Relaxed structures from a DFT study of a free-standing (100) film of 6 cation layers cut from antipolar orthorhombic (Pbca) HfO2; indexed on a 10.0 × 5.2 × 5.0 Å cell, with 2 × (O replaced by 2 F) on each face per 26 Å² cell

They can include metastable forms, forms that only their symmetry keeps from distorting, and reference structures, such as a clean host or a free molecule. Many lattices were held, and may come from another functional. Learned potentials proposed many of the starting structures, and made any amorphous part.

A film (8 F, 12 Hf and 20 O atoms), relaxed in r2SCAN+rVV10:
40
Lattice="5.0416 0 0 0 5.2154 0 0 0 28.9" pbc="T T F"
F 4.641 0.918 6.975
F 2.12 1.678 6.976
F 0.083 3.607 7.165
F 2.603 4.204 7.166
Hf 1.113 0.076 8.085
Hf 3.634 2.52 8.086
O 2.585 0.991 9.261
O 0.064 1.605 9.261
O 2.916 3.584 9.619
O 0.395 4.226 9.618
Hf 3.933 0.098 10.621
Hf 1.412 2.497 10.621
O 0.63 0.763 11.619
O 3.151 1.832 11.619
O 0.577 3.343 12.264
O 3.097 4.467 12.264
Hf 3.827 2.755 13.283
Hf 1.306 5.056 13.282
O 0.009 1.245 14.255
O 2.529 1.35 14.255
O 2.566 3.853 14.646
O 0.045 3.958 14.646
Hf 3.789 0.147 15.618
Hf 1.269 2.448 15.618
O 1.998 0.736 16.637
O 4.519 1.86 16.637
O 1.945 3.371 17.282
O 4.465 4.44 17.282
Hf 3.684 2.706 18.279
Hf 1.164 5.105 18.279
O 4.703 0.977 19.282
O 2.182 1.619 19.282
O 5.032 3.599 19.639
O 2.512 4.212 19.639
Hf 1.463 2.683 20.815
Hf 3.984 5.128 20.815
F 2.494 1 21.735
F 5.015 1.596 21.736
F 2.977 3.526 21.925
F 0.456 4.286 21.925
